Relaxed structures from a DFT study of S substituting for Si at the Σ5 (310)[001] symmetric tilt grain boundary in fluorite CoSi2

They can include metastable forms and reference structures, such as a clean host or a free molecule. Learned potentials proposed many of the starting structures, and made any amorphous part.

A bicrystal and its third vector (Co58SSi115), relaxed in r2SCAN:
174
Lattice="10.6311 0 0.0028 0 8.4046 0.0044 0.0064 0.0129 24.813" pbc="T T T"
Co 2.727 0.785 0.029
Si 3.655 7.069 0.005
Co 8.015 0.845 0.062
Si 0.061 6.965 0.961
Si 1.294 2.667 1.146
Si 9.3 2.705 1.14
Si 6.721 2.503 1.174
Si 3.936 2.689 1.155
Co 5.467 6.505 1.214
Co 7.837 4.405 1.832
Si 4.039 0.045 1.968
Si 6.633 0.031 1.978
Si 9.233 0.234 1.962
Si 1.422 0.255 1.953
Co 2.624 4.323 1.969
Co 5.314 1.777 2.72
Co 10.605 1.85 2.802
Si 1.355 5.993 2.821
Si 9.261 5.998 2.783
Si 3.975 5.965 2.872
Si 6.677 6.005 3.001
Si 9.238 3.53 3.613
Co 2.655 7.717 3.632
Si 1.337 3.507 3.663
Si 3.98 3.471 3.667
Si 6.617 3.482 3.654
Co 8 7.725 3.668
Co 10.597 5.184 4.448
Si 1.314 0.986 4.488
Si 3.998 0.983 4.493
Si 6.623 0.977 4.5
Si 9.305 1.004 4.507
Co 5.304 5.147 4.557
Co 2.656 2.645 5.341
Co 7.953 2.662 5.32
Si 1.315 6.863 5.318
Si 3.982 6.865 5.331
Si 9.305 6.873 5.339
Si 6.635 6.877 5.366
Si 1.314 4.349 6.148
Co 10.623 0.149 6.169
Co 5.306 0.151 6.198
Si 3.966 4.319 6.204
Si 6.651 4.335 6.209
Si 9.297 4.344 6.17
Si 1.318 1.828 7.026
Si 9.285 1.836 7.035
Co 2.651 6.025 7.008
Co 7.975 6.042 7.015
Si 3.961 1.811 7.055
Si 6.65 1.825 7.063
Si 1.33 7.706 7.808
Si 9.272 7.742 7.84
Co 0.01 3.522 7.866
Co 5.315 3.509 7.899
Si 3.981 7.697 7.868
Si 6.625 7.701 7.886
Si 1.31 5.231 8.677
Si 3.946 5.17 8.687
Si 6.683 5.175 8.681
Si 9.346 5.251 8.655
Co 2.59 0.946 8.761
Co 7.969 0.975 8.781
Si 3.907 2.699 9.473
Si 9.333 2.654 9.54
Co 0.004 7.04 9.538
Si 1.282 2.669 9.577
Si 6.661 2.747 9.63
Co 5.306 6.798 9.609
Si 3.973 0.093 10.341
Co 8.131 4.395 10.336
Si 6.593 0.094 10.37
Co 2.585 4.364 10.42
Si 1.305 0.259 10.582
Si 9.261 0.258 10.572
Co 5.178 1.845 11.131
Si 1.371 6.2 11.095
Si 9.225 6.222 11.094
Si 6.677 5.892 11.173
Si 3.905 6.069 11.167
Co 10.57 2.023 11.424
Co 0.008 4.658 11.994
Co 6.568 3.633 12.225
Si 4.244 3.779 12.207
Si 1.795 3.177 12.269
Si 8.794 3.306 12.291
Si 3.376 1.258 12.386
Si 6.993 1.346 12.396
Co 7.893 7.621 12.435
Co 2.618 7.556 12.476
S 10.578 1.325 13.468
Si 1.328 5.72 13.546
Si 9.331 5.766 13.544
Co 5.179 1.885 13.611
Si 6.697 5.72 13.552
Si 3.913 5.906 13.579
Co 2.766 4.007 14.244
Si 9.161 8.151 14.346
Co 8.032 4.078 14.351
Si 1.448 8.174 14.372
Si 4.02 8.38 14.382
Si 6.581 8.375 14.367
Co 5.326 6.632 15.123
Co 0.023 6.613 15.181
Si 1.455 2.462 15.29
Si 6.645 2.467 15.267
Si 9.243 2.453 15.278
Si 3.998 2.429 15.4
Co 7.986 0.72 16.015
Si 1.388 4.936 16.027
Co 2.647 0.709 16.057
Si 4.016 4.945 16.057
Si 9.301 4.943 16.057
Si 6.67 4.955 16.06
Co 0.04 3.239 16.819
Si 1.332 7.439 16.911
Si 4.023 7.455 16.904
Si 6.64 7.452 16.891
Si 9.324 7.457 16.896
Co 5.341 3.293 16.965
Si 6.665 1.57 17.736
Si 9.314 1.568 17.728
Co 2.688 5.777 17.722
Co 7.982 5.792 17.737
Si 1.344 1.559 17.753
Si 4.008 1.559 17.772
Si 9.32 4.077 18.526
Si 1.347 4.082 18.551
Si 3.994 4.106 18.618
Si 6.674 4.119 18.612
Co 0.015 8.296 18.574
Co 5.338 8.29 18.6
Co 2.669 2.398 19.424
Co 7.991 2.412 19.421
Si 1.358 6.607 19.42
Si 9.315 6.612 19.42
Si 4.002 6.608 19.461
Si 6.673 6.619 19.456
Si 9.312 0.727 20.23
Co 10.628 4.903 20.211
Si 1.37 0.695 20.254
Si 4.023 0.743 20.293
Si 6.655 0.744 20.28
Co 5.327 4.919 20.323
Si 1.291 3.19 21.061
Si 9.342 3.204 21.082
Si 3.939 3.27 21.109
Si 6.705 3.269 21.112
Co 2.686 7.466 21.168
Co 8.037 7.492 21.155
Si 1.332 5.77 21.845
Si 6.745 5.735 21.894
Si 9.343 5.751 21.911
Co 0.013 1.401 21.955
Co 5.327 1.65 22.033
Si 3.971 5.687 22.048
Si 6.667 8.342 22.749
Co 2.469 4.068 22.774
Co 8.088 4.081 22.848
Si 4.04 8.34 22.78
Si 9.363 8.137 22.972
Si 1.367 8.151 22.968
Si 1.42 2.2 23.516
Si 9.262 2.213 23.507
Co 5.459 6.587 23.537
Si 6.743 2.376 23.58
Si 3.948 2.563 23.588
Co 0.091 6.319 23.697
Co 10.619 3.761 24.36
Si 6.39 4.663 24.62
Co 4.053 4.811 24.642
Si 8.882 5.33 24.735
Si 1.811 5.177 24.788
Si 7.258 7.174 24.788
